Relaxed structures: P-421c Pd4Se(001) on I-42d MgGeAs2(001)

5 cells of Pd4Se(001) on 4 of MgGeAs2(001), with [120] along [100]; the film is strained by +1.2% and +1.2% in the plane and −1.3% along its normal. The learned potential PET-MAD placed the film on the substrate, for up to three pairs of terminations. DFT then relaxed up to 6 Å on each side of the interface, with the rest of the substrate held and the rest of the film rigid, and the same atoms of each slab alone.

The interface (64 As, 32 Ge, 32 Mg, 100 Pd and 25 Se atoms), relaxed in r2SCAN+rVV10:
253
Lattice="11.8884 0 0 0 11.8884 0 0 0 50.4" pbc="T T F"
As 3.683 4.065 7.449
As 9.627 4.065 7.449
As 3.683 10.009 7.449
As 9.627 10.009 7.449
Mg 5.734 3.307 8.792
Mg 11.678 3.307 8.792
Mg 5.734 9.251 8.792
Mg 11.678 9.251 8.792
Ge 3.319 5.505 9.159
Ge 9.263 5.505 9.159
Ge 3.319 11.449 9.159
Ge 9.263 11.449 9.159
As 4.549 1.358 10.232
As 10.493 1.358 10.232
As 4.549 7.302 10.232
As 10.493 7.302 10.232
As 1.437 4.604 10.342
As 7.382 4.604 10.342
As 1.437 10.548 10.342
As 7.382 10.548 10.342
Ge 0.002 0.025 11.744
Ge 5.946 0.025 11.744
Mg 2.975 2.927 11.67
Mg 8.919 2.927 11.67
Ge 0.002 5.969 11.744
Ge 5.946 5.969 11.744
Mg 2.975 8.871 11.67
Mg 8.919 8.871 11.67
As 1.339 1.486 13.099
As 7.283 1.486 13.099
As 4.605 4.458 13.099
As 10.549 4.458 13.099
As 1.339 7.43 13.099
As 7.283 7.43 13.099
As 4.605 10.402 13.099
As 10.549 10.402 13.099
Mg 2.972 0 14.483
Mg 8.916 0 14.483
Ge 0 2.972 14.483
Ge 5.944 2.972 14.483
Mg 2.972 5.944 14.483
Mg 8.916 5.944 14.483
Ge 0 8.916 14.483
Ge 5.944 8.916 14.483
As 4.458 1.633 15.866
As 10.402 1.633 15.866
As 1.486 4.311 15.866
As 7.43 4.311 15.866
As 4.458 7.577 15.866
As 10.402 7.577 15.866
As 1.486 10.255 15.866
As 7.43 10.255 15.866
Mg 0 0 17.25
Mg 5.944 0 17.25
Ge 2.972 2.972 17.25
Ge 8.916 2.972 17.25
Mg 0 5.944 17.25
Mg 5.944 5.944 17.25
Ge 2.972 8.916 17.25
Ge 8.916 8.916 17.25
As 1.633 1.486 18.634
As 7.577 1.486 18.634
As 4.311 4.458 18.634
As 10.255 4.458 18.634
As 1.633 7.43 18.634
As 7.577 7.43 18.634
As 4.311 10.402 18.634
As 10.255 10.402 18.634
Ge 2.972 0 20.018
Ge 8.916 0 20.018
Mg 0 2.972 20.018
Mg 5.944 2.972 20.018
Ge 2.972 5.944 20.018
Ge 8.916 5.944 20.018
Mg 0 8.916 20.018
Mg 5.944 8.916 20.018
As 4.458 1.339 21.402
As 10.402 1.339 21.402
As 1.486 4.605 21.402
As 7.43 4.605 21.402
As 4.458 7.283 21.402
As 10.402 7.283 21.402
As 1.486 10.549 21.402
As 7.43 10.549 21.402
Ge 0 0 22.786
Ge 5.944 0 22.786
Mg 2.972 2.972 22.786
Mg 8.916 2.972 22.786
Ge 0 5.944 22.786
Ge 5.944 5.944 22.786
Mg 2.972 8.916 22.786
Mg 8.916 8.916 22.786
As 1.345 1.444 24.13
As 10.442 4.508 24.145
As 7.388 7.372 24.145
As 7.301 1.479 24.176
As 4.608 4.495 24.212
As 1.353 7.445 24.177
As 4.638 10.391 24.228
As 10.47 10.463 24.184
Ge 11.753 2.886 25.365
Ge 6.144 8.928 25.514
Ge 11.834 8.935 25.485
Mg 2.997 0.058 25.639
Ge 5.989 2.983 25.561
Mg 8.881 0.054 25.699
Mg 8.792 5.861 25.74
Mg 3.029 6.065 25.677
As 1.303 4.34 26.554
As 4.219 1.981 26.918
As 1.618 10.118 26.949
As 10.463 1.627 27.02
As 10.405 7.555 27.007
As 4.682 7.677 26.965
As 7.426 10.304 27.072
As 7.389 4.158 27.205
Mg 11.343 5.157 28.082
Ge 1.966 2.871 28.346
Mg 5.229 5.114 28.316
Ge 9.203 9.213 28.377
Ge 3.82 9.512 28.488
Mg 5.079 0.31 28.625
Ge 9.386 3.031 28.718
As 2.589 6.305 28.677
Mg 0.416 8.426 28.763
As 0.56 11.39 28.816
Pd 11.742 1.79 29.157
Pd 4.236 2.897 29.28
As 7.535 6.721 29.318
Pd 6.34 10.072 29.261
Pd 7.079 2.699 29.378
Pd 5.259 7.5 29.462
Pd 9.915 6.643 29.704
Pd 2.397 0.805 29.785
Pd 10.286 10.749 29.832
As 7.592 0.286 30.084
Pd 0.715 6.07 30.157
Pd 2.686 8.218 30.218
Pd 10.707 4.105 30.494
Pd 1.584 3.556 30.637
Pd 3.664 5.404 30.617
Pd 8.323 8.634 30.647
Pd 6.417 5.232 30.815
Pd 3.992 10.676 30.762
Pd 9.382 1.643 30.887
Pd 1.164 10.498 30.973
Pd 5.525 1.093 31.122
Pd 11.304 8.453 31.168
Se 3.604 2.538 31.72
Se 6.012 9.441 31.715
Se 8.62 4.763 31.764
Se 11.052 0.031 31.922
Se 1.35 7.291 32.194
Pd 4.96 7.317 32.363
Pd 0.049 2.207 32.458
Pd 7.303 2.759 32.479
Pd 7.406 11.486 32.479
Pd 2.577 0.469 32.644
Pd 9.681 6.807 32.613
Pd 0.145 5.166 32.704
Pd 9.682 10.032 32.695
Pd 4.927 4.264 32.799
Pd 2.79 9.127 32.823
Pd 7.267 5.724 33.646
Pd 7.366 8.592 33.59
Pd 9.607 1.006 33.704
Pd 2.389 3.318 33.709
Pd 9.735 3.813 33.701
Pd 2.728 6.074 33.735
Pd 4.96 10.599 33.661
Pd 4.995 1.494 33.785
Pd 0.341 10.983 33.801
Pd 0.051 8.233 33.916
Se 7.304 1.249 34.564
Se 0.146 3.612 34.627
Se 5.019 6.025 34.592
Se 9.581 8.382 34.606
Se 2.656 10.783 34.616
Pd 2.78 1.17 35.455
Pd 11.866 1.316 35.456
Pd 7.535 3.548 35.455
Pd 4.733 3.693 35.456
Pd 0.402 5.926 35.455
Pd 9.488 6.071 35.456
Pd 5.157 8.303 35.455
Pd 2.355 8.449 35.456
Pd 9.913 10.681 35.455
Pd 7.11 10.826 35.456
Pd 5.727 1.221 36.521
Pd 8.912 1.264 36.521
Pd 1.779 3.642 36.521
Pd 10.483 3.598 36.521
Pd 3.35 5.976 36.521
Pd 6.535 6.019 36.521
Pd 8.105 8.354 36.521
Pd 11.29 8.397 36.521
Pd 0.972 10.731 36.521
Pd 4.157 10.775 36.521
Se 10.887 0.057 37.388
Se 3.754 2.434 37.388
Se 8.51 4.812 37.388
Se 1.377 7.19 37.388
Se 6.132 9.568 37.388
Pd 2.532 0.453 38.258
Pd 0.221 2.034 38.257
Pd 7.288 2.831 38.258
Pd 4.976 4.412 38.257
Pd 0.155 5.209 38.258
Pd 9.732 6.79 38.257
Pd 4.91 7.586 38.258
Pd 2.599 9.167 38.257
Pd 9.665 9.964 38.258
Pd 7.354 11.545 38.257
Pd 9.661 1.005 39.288
Pd 4.979 1.482 39.283
Pd 2.528 3.382 39.288
Pd 9.735 3.859 39.283
Pd 7.284 5.76 39.288
Pd 2.601 6.237 39.283
Pd 0.15 8.138 39.288
Pd 7.357 8.615 39.283
Pd 4.906 10.515 39.288
Pd 0.224 10.992 39.283
Se 7.322 1.247 40.163
Se 0.189 3.625 40.163
Se 4.944 6.002 40.163
Se 9.699 8.38 40.163
Se 2.566 10.758 40.163
Pd 11.867 1.38 41.146
Pd 4.734 3.758 41.146
Pd 9.489 6.136 41.146
Pd 2.356 8.513 41.146
Pd 7.111 10.891 41.146
Pd 2.789 1.107 41.156
Pd 7.544 3.485 41.156
Pd 0.411 5.863 41.156
Pd 5.167 8.24 41.156
Pd 9.922 10.618 41.156
Pd 5.632 1.235 41.961
Pd 9.021 1.256 41.964
Pd 1.888 3.633 41.964
Pd 10.387 3.612 41.961
Pd 3.254 5.99 41.961
Pd 6.643 6.011 41.964
Pd 8.009 8.368 41.961
Pd 11.398 8.389 41.964
Pd 0.876 10.745 41.961
Pd 4.265 10.766 41.964
Se 10.896 0.061 42.973
Se 3.763 2.439 42.973
Se 8.518 4.817 42.973
Se 1.385 7.194 42.973
Se 6.14 9.572 42.973

The strained slab of P-421c Pd4Se(001) alone (100 Pd and 25 Se atoms), relaxed in r2SCAN+rVV10:
125
Lattice="11.8884 0 0 0 11.8884 0 0 0 25.92" pbc="T T F"
Pd 2.696 1.058 6.491
Pd 0.018 1.53 6.499
Pd 7.432 3.427 6.495
Pd 4.753 3.895 6.494
Pd 0.305 5.805 6.493
Pd 9.518 6.283 6.497
Pd 5.068 8.191 6.492
Pd 2.388 8.657 6.497
Pd 9.805 10.555 6.496
Pd 7.128 11.03 6.494
Pd 0.986 10.83 7.35
Pd 5.732 1.313 7.354
Pd 8.836 1.258 7.353
Pd 1.715 3.644 7.358
Pd 10.487 3.691 7.352
Pd 6.456 6.012 7.351
Pd 3.364 6.074 7.35
Pd 8.104 8.443 7.357
Pd 11.223 8.397 7.356
Pd 4.085 10.771 7.356
Se 10.854 0.098 8.112
Se 3.722 2.476 8.131
Se 8.474 4.855 8.118
Se 1.345 7.23 8.12
Se 6.096 9.611 8.13
Pd 2.494 0.471 9.133
Pd 0.188 2.11 9.136
Pd 7.251 2.846 9.134
Pd 4.944 4.484 9.135
Pd 0.117 5.223 9.133
Pd 9.701 6.864 9.135
Pd 4.874 7.603 9.134
Pd 2.567 9.241 9.136
Pd 9.628 9.977 9.134
Pd 7.323 11.617 9.134
Pd 9.625 1.046 10.143
Pd 4.951 1.526 10.149
Pd 9.704 3.906 10.144
Pd 7.246 5.803 10.145
Pd 2.572 6.284 10.144
Pd 0.113 8.181 10.147
Pd 7.328 8.659 10.149
Pd 0.193 11.041 10.141
Pd 2.489 3.428 10.151
Pd 4.866 10.561 10.15
Se 7.288 1.287 11.041
Se 0.149 3.666 11.041
Se 4.908 6.043 11.041
Se 9.665 8.421 11.041
Se 2.526 10.799 11.041
Pd 2.744 1.215 11.884
Pd 11.831 1.36 11.885
Pd 7.5 3.592 11.884
Pd 4.697 3.738 11.885
Pd 0.367 5.97 11.884
Pd 9.453 6.115 11.885
Pd 5.122 8.348 11.884
Pd 2.32 8.493 11.885
Pd 9.877 10.725 11.884
Pd 7.075 10.871 11.885
Pd 5.692 1.265 12.95
Pd 10.447 3.643 12.95
Pd 3.315 6.02 12.95
Pd 8.07 8.398 12.95
Pd 0.937 10.776 12.95
Pd 8.877 1.308 12.95
Pd 1.744 3.686 12.95
Pd 6.499 6.064 12.95
Pd 11.255 8.441 12.95
Pd 4.122 10.819 12.95
Se 10.852 0.101 13.817
Se 3.719 2.479 13.817
Se 8.474 4.856 13.817
Se 1.341 7.234 13.817
Se 6.097 9.612 13.817
Pd 2.497 0.497 14.688
Pd 0.186 2.079 14.686
Pd 7.253 2.875 14.688
Pd 4.941 4.456 14.686
Pd 0.119 5.253 14.688
Pd 9.697 6.834 14.686
Pd 4.875 7.63 14.688
Pd 2.563 9.212 14.686
Pd 9.63 10.008 14.688
Pd 7.319 11.589 14.686
Pd 9.626 1.049 15.717
Pd 4.944 1.526 15.713
Pd 2.493 3.427 15.717
Pd 9.699 3.904 15.713
Pd 7.248 5.804 15.717
Pd 2.566 6.281 15.713
Pd 0.115 8.182 15.717
Pd 7.322 8.659 15.713
Pd 4.871 10.56 15.717
Pd 0.189 11.037 15.713
Se 7.286 1.291 16.593
Se 0.153 3.669 16.593
Se 4.909 6.047 16.593
Se 9.664 8.424 16.593
Se 2.531 10.802 16.593
Pd 2.754 1.151 17.585
Pd 11.831 1.425 17.575
Pd 7.509 3.529 17.585
Pd 4.698 3.802 17.575
Pd 0.376 5.907 17.585
Pd 9.454 6.18 17.575
Pd 5.131 8.285 17.585
Pd 2.321 8.558 17.575
Pd 9.887 10.662 17.585
Pd 7.076 10.935 17.575
Pd 5.596 1.279 18.39
Pd 8.985 1.3 18.393
Pd 1.852 3.678 18.393
Pd 10.352 3.657 18.39
Pd 3.219 6.034 18.39
Pd 6.608 6.055 18.393
Pd 7.974 8.412 18.39
Pd 11.363 8.433 18.393
Pd 0.841 10.79 18.39
Pd 4.23 10.811 18.393
Se 10.86 0.106 19.402
Se 3.727 2.483 19.402
Se 8.483 4.861 19.402
Se 1.35 7.239 19.402
Se 6.105 9.616 19.402

The interface (64 As, 32 Ge, 32 Mg, 100 Pd and 25 Se atoms), relaxed in r2SCAN+rVV10:
253
Lattice="11.8884 0 0 0 11.8884 0 0 0 50.4" pbc="T T F"
As 3.683 4.065 7.561
As 9.627 4.065 7.561
As 3.683 10.009 7.561
As 9.627 10.009 7.561
Mg 5.734 3.307 8.904
Mg 11.678 3.307 8.904
Mg 5.734 9.251 8.904
Mg 11.678 9.251 8.904
Ge 3.319 5.505 9.27
Ge 9.263 5.505 9.27
Ge 3.319 11.449 9.27
Ge 9.263 11.449 9.27
As 4.549 1.358 10.344
As 10.493 1.358 10.344
As 4.549 7.302 10.344
As 10.493 7.302 10.344
As 1.437 4.604 10.454
As 7.382 4.604 10.454
As 1.437 10.548 10.454
As 7.382 10.548 10.454
Mg 2.975 2.927 11.782
Mg 8.919 2.927 11.782
Mg 2.975 8.871 11.782
Mg 8.919 8.871 11.782
Ge 0.002 0.025 11.856
Ge 5.946 0.025 11.856
Ge 0.002 5.969 11.856
Ge 5.946 5.969 11.856
As 1.339 1.486 13.211
As 7.283 1.486 13.211
As 4.605 4.458 13.211
As 10.549 4.458 13.211
As 1.339 7.43 13.211
As 7.283 7.43 13.211
As 4.605 10.402 13.211
As 10.549 10.402 13.211
Mg 2.972 0 14.595
Mg 8.916 0 14.595
Ge 0 2.972 14.595
Ge 5.944 2.972 14.595
Mg 2.972 5.944 14.595
Mg 8.916 5.944 14.595
Ge 0 8.916 14.595
Ge 5.944 8.916 14.595
As 4.458 1.633 15.978
As 10.402 1.633 15.978
As 1.486 4.311 15.978
As 7.43 4.311 15.978
As 4.458 7.577 15.978
As 10.402 7.577 15.978
As 1.486 10.255 15.978
As 7.43 10.255 15.978
Mg 0 0 17.362
Mg 5.944 0 17.362
Ge 2.972 2.972 17.362
Ge 8.916 2.972 17.362
Mg 0 5.944 17.362
Mg 5.944 5.944 17.362
Ge 2.972 8.916 17.362
Ge 8.916 8.916 17.362
As 1.633 1.486 18.746
As 7.577 1.486 18.746
As 4.311 4.458 18.746
As 10.255 4.458 18.746
As 1.633 7.43 18.746
As 7.577 7.43 18.746
As 4.311 10.402 18.746
As 10.255 10.402 18.746
Ge 2.972 0 20.13
Ge 8.916 0 20.13
Mg 0 2.972 20.13
Mg 5.944 2.972 20.13
Ge 2.972 5.944 20.13
Ge 8.916 5.944 20.13
Mg 0 8.916 20.13
Mg 5.944 8.916 20.13
As 4.458 1.339 21.514
As 10.402 1.339 21.514
As 1.486 4.605 21.514
As 7.43 4.605 21.514
As 4.458 7.283 21.514
As 10.402 7.283 21.514
As 1.486 10.549 21.514
As 7.43 10.549 21.514
Ge 0 0 22.898
Ge 5.944 0 22.898
Mg 2.972 2.972 22.898
Mg 8.916 2.972 22.898
Ge 0 5.944 22.898
Ge 5.944 5.944 22.898
Mg 2.972 8.916 22.898
Mg 8.916 8.916 22.898
As 7.3 7.447 24.245
As 1.387 1.456 24.291
As 7.322 1.472 24.254
As 4.627 4.461 24.305
As 10.518 4.496 24.309
As 1.4 7.408 24.257
As 4.524 10.425 24.267
As 10.576 10.352 24.283
Ge 0.033 2.977 25.61
Ge 6.045 2.995 25.643
Ge 5.915 8.912 25.583
Mg 8.934 11.861 25.637
Mg 3.046 5.993 25.722
Ge 0.024 8.824 25.654
Mg 2.993 0.028 25.829
Mg 8.895 6.042 25.751
As 7.103 10.527 26.905
As 10.422 1.635 26.964
As 1.428 4.419 27.005
As 4.522 1.772 27.106
As 7.439 4.398 27.112
As 10.401 7.659 27.143
As 4.515 7.648 27.157
As 1.309 10.276 27.154
Ge 3.629 9.725 28.066
Ge 3.049 3.224 28.348
Ge 9.232 3.242 28.328
Mg 11.478 11.701 28.539
Mg 11.769 5.841 28.563
As 7.788 9.033 28.645
Mg 5.348 11.765 28.755
As 8.001 0.526 29.111
Mg 6.206 4.351 29.404
Ge 10.949 8.678 29.362
Pd 1.531 9.062 29.359
Pd 5.236 6.914 29.473
As 1.354 1.63 29.594
As 2.782 6.825 29.6
Pd 9.282 10.501 29.891
Pd 5.878 9.44 30.081
Pd 10.553 4.081 30.167
Pd 3.619 4.636 30.245
Pd 3.598 1.779 30.366
Pd 8.239 2.539 30.419
Pd 10.008 6.761 30.512
Se 7.509 6.706 30.838
Pd 1.65 11.458 30.847
Se 0.921 4.61 31.064
Pd 0.752 7.122 31.138
Se 3.547 9.714 31.162
Pd 6.891 11.702 31.158
Se 10.923 11.847 31.199
Se 5.861 2.219 31.258
Pd 10.852 9.311 31.848
Pd 3.599 7.159 31.873
Pd 7.998 9.053 31.877
Pd 1.248 2.302 31.971
Pd 8.456 4.762 32.011
Pd 10.428 2.149 32.111
Pd 5.719 4.566 32.071
Pd 4.288 11.787 32.188
Pd 1.81 9.228 32.824
Pd 9.088 11.625 32.917
Pd 11.335 4.732 32.994
Pd 2.55 4.766 32.951
Pd 5.171 9.297 33.03
Pd 7.434 2.154 33.13
Pd 4.124 2.482 33.079
Pd 6.628 6.981 33.078
Pd 9.703 7.033 33.163
Pd 0.292 11.631 33.236
Se 7.057 10.619 33.819
Se 2.299 1.047 33.927
Se 9.388 3.457 33.932
Se 4.557 5.834 33.919
Se 11.746 8.174 33.888
Pd 5.696 0.59 34.696
Pd 1.029 3.037 34.717
Pd 1.089 6.263 34.745
Pd 3.413 7.835 34.714
Pd 3.374 10.864 34.685
Pd 10.556 1.437 34.794
Pd 5.833 3.847 34.792
Pd 8.135 5.394 34.796
Pd 8.151 8.647 34.772
Pd 10.498 10.084 34.783
Pd 0.974 0.084 35.824
Pd 3.496 2.039 35.82
Pd 8.107 2.462 35.824
Pd 10.629 4.417 35.82
Pd 3.352 4.84 35.824
Pd 5.873 6.794 35.82
Pd 10.485 7.217 35.824
Pd 1.118 9.172 35.82
Pd 5.729 9.595 35.824
Pd 8.251 11.55 35.82
Se 5.801 2.252 36.689
Se 1.045 4.63 36.689
Se 8.178 7.008 36.689
Se 3.423 9.385 36.689
Se 10.556 11.763 36.689
Pd 10.346 2.179 37.558
Pd 1.26 2.325 37.557
Pd 5.59 4.557 37.558
Pd 8.393 4.702 37.557
Pd 0.835 6.935 37.558
Pd 3.637 7.08 37.557
Pd 7.968 9.312 37.558
Pd 10.77 9.458 37.557
Pd 3.213 11.69 37.558
Pd 6.015 11.835 37.557
Pd 7.412 2.236 38.583
Pd 4.19 2.265 38.579
Pd 2.656 4.614 38.583
Pd 11.323 4.643 38.579
Pd 6.568 7.02 38.579
Pd 9.789 6.992 38.583
Pd 1.812 9.398 38.579
Pd 5.034 9.369 38.583
Pd 0.278 11.747 38.583
Pd 8.945 11.776 38.579
Se 2.235 1.063 39.532
Se 9.368 3.441 39.532
Se 4.612 5.819 39.532
Se 11.746 8.196 39.532
Se 6.99 10.574 39.532
Pd 5.811 0.697 40.31
Pd 10.547 1.428 40.306
Pd 1.056 3.074 40.31
Pd 5.791 3.806 40.306
Pd 8.189 5.452 40.31
Pd 1.036 6.184 40.306
Pd 3.434 7.83 40.31
Pd 8.169 8.561 40.306
Pd 10.567 10.207 40.31
Pd 3.413 10.939 40.306
Pd 0.841 0.025 41.39
Pd 3.631 2.105 41.383
Pd 7.974 2.403 41.39
Pd 10.764 4.483 41.383
Pd 3.219 4.781 41.39
Pd 6.009 6.86 41.383
Pd 10.352 7.159 41.39
Pd 1.254 9.238 41.383
Pd 5.597 9.536 41.39
Pd 8.386 11.616 41.383
Se 5.801 2.253 42.488
Se 1.046 4.631 42.488
Se 8.178 7.009 42.488
Se 3.423 9.386 42.488
Se 10.556 11.764 42.488
Pd 1.277 2.221 42.869
Pd 10.35 2.286 42.863
Pd 8.41 4.599 42.869
Pd 5.594 4.664 42.863
Pd 0.839 7.042 42.863
Pd 3.655 6.977 42.869
Pd 7.972 9.419 42.863
Pd 10.788 9.354 42.869
Pd 6.032 11.732 42.869
Pd 3.216 11.797 42.863

The strained slab of P-421c Pd4Se(001) alone (100 Pd and 25 Se atoms), relaxed in r2SCAN+rVV10:
125
Lattice="11.8884 0 0 0 11.8884 0 0 0 25.92" pbc="T T F"
Se 7.809 7.77 6.532
Se 0.993 4.393 6.988
Pd 5.64 6.602 6.966
Pd 10.313 7.543 7.035
Pd 1.097 8.697 7.028
Pd 8.247 0.819 7.076
Pd 3.327 5.18 7.093
Pd 3.597 2.511 7.235
Pd 5.825 9.262 7.242
Se 3.338 9.694 7.209
Pd 1.019 11.492 7.186
Se 6.039 2.191 7.348
Pd 8.128 3.542 7.271
Pd 10.463 4.887 7.269
Se 10.519 11.886 7.43
Pd 8.122 5.997 8.12
Pd 0.896 6.418 8.343
Pd 10.301 2.243 8.449
Pd 1.134 2.405 8.36
Pd 3.478 7.523 8.439
Pd 3.397 11.831 8.401
Pd 5.769 4.435 8.522
Pd 8.263 9.096 8.519
Pd 10.914 9.723 8.524
Pd 6.067 11.831 8.458
Pd 1.909 9.674 9.491
Pd 7.376 2.202 9.585
Pd 2.624 4.422 9.559
Pd 10.045 7.001 9.641
Pd 6.271 7.309 9.59
Pd 9.073 11.727 9.559
Pd 0.154 0.091 9.66
Pd 4.424 2.235 9.708
Pd 11.432 4.493 9.685
Pd 4.828 9.643 9.667
Se 2.286 1.129 10.302
Se 4.498 5.794 10.261
Se 0.106 8.237 10.275
Se 7.066 10.498 10.314
Se 9.303 3.511 10.382
Pd 8.128 5.543 11.012
Pd 1.11 6.218 11.247
Pd 5.837 0.582 11.304
Pd 10.534 1.565 11.321
Pd 1.042 2.972 11.316
Pd 5.889 3.956 11.318
Pd 3.394 7.797 11.271
Pd 8.226 8.548 11.261
Pd 10.554 10.097 11.296
Pd 3.417 11.107 11.355
Pd 0.983 0.087 12.328
Pd 3.504 2.042 12.324
Pd 8.116 2.465 12.328
Pd 10.637 4.42 12.324
Pd 3.36 4.843 12.328
Pd 5.882 6.798 12.324
Pd 10.493 7.22 12.328
Pd 1.127 9.175 12.324
Pd 5.738 9.598 12.328
Pd 8.26 11.553 12.324
Se 5.809 2.256 13.193
Se 1.054 4.633 13.193
Se 8.187 7.011 13.193
Se 3.432 9.389 13.193
Se 10.565 11.766 13.193
Pd 10.354 2.183 14.062
Pd 1.268 2.328 14.061
Pd 5.599 4.56 14.062
Pd 8.401 4.705 14.061
Pd 0.844 6.938 14.062
Pd 3.646 7.083 14.061
Pd 7.977 9.316 14.062
Pd 10.779 9.461 14.061
Pd 3.221 11.693 14.062
Pd 6.023 11.839 14.061
Pd 7.42 2.24 15.087
Pd 4.199 2.268 15.083
Pd 2.665 4.617 15.087
Pd 11.332 4.646 15.083
Pd 6.576 7.023 15.083
Pd 9.798 6.995 15.087
Pd 1.821 9.401 15.083
Pd 5.042 9.373 15.087
Pd 0.287 11.75 15.087
Pd 8.954 11.779 15.083
Se 2.243 1.066 16.036
Se 9.376 3.444 16.036
Se 4.621 5.822 16.036
Se 11.754 8.199 16.036
Se 6.999 10.577 16.036
Pd 5.82 0.7 16.814
Pd 10.555 1.431 16.81
Pd 1.065 3.078 16.814
Pd 5.8 3.809 16.81
Pd 8.198 5.455 16.814
Pd 1.044 6.187 16.81
Pd 3.442 7.833 16.814
Pd 8.178 8.564 16.81
Pd 10.575 10.21 16.814
Pd 3.422 10.942 16.81
Pd 0.85 0.029 17.894
Pd 3.64 2.108 17.887
Pd 7.983 2.406 17.894
Pd 10.773 4.486 17.887
Pd 3.228 4.784 17.894
Pd 6.017 6.863 17.887
Pd 10.361 7.162 17.894
Pd 1.262 9.241 17.887
Pd 5.605 9.539 17.894
Pd 8.395 11.619 17.887
Se 5.809 2.257 18.992
Se 1.054 4.634 18.992
Se 8.187 7.012 18.992
Se 3.432 9.39 18.992
Se 10.565 11.767 18.992
Pd 1.286 2.224 19.373
Pd 10.358 2.289 19.367
Pd 8.418 4.602 19.373
Pd 5.603 4.667 19.367
Pd 0.847 7.045 19.367
Pd 3.663 6.98 19.373
Pd 7.98 9.423 19.367
Pd 10.796 9.357 19.373
Pd 6.041 11.735 19.373
Pd 3.225 11.8 19.367
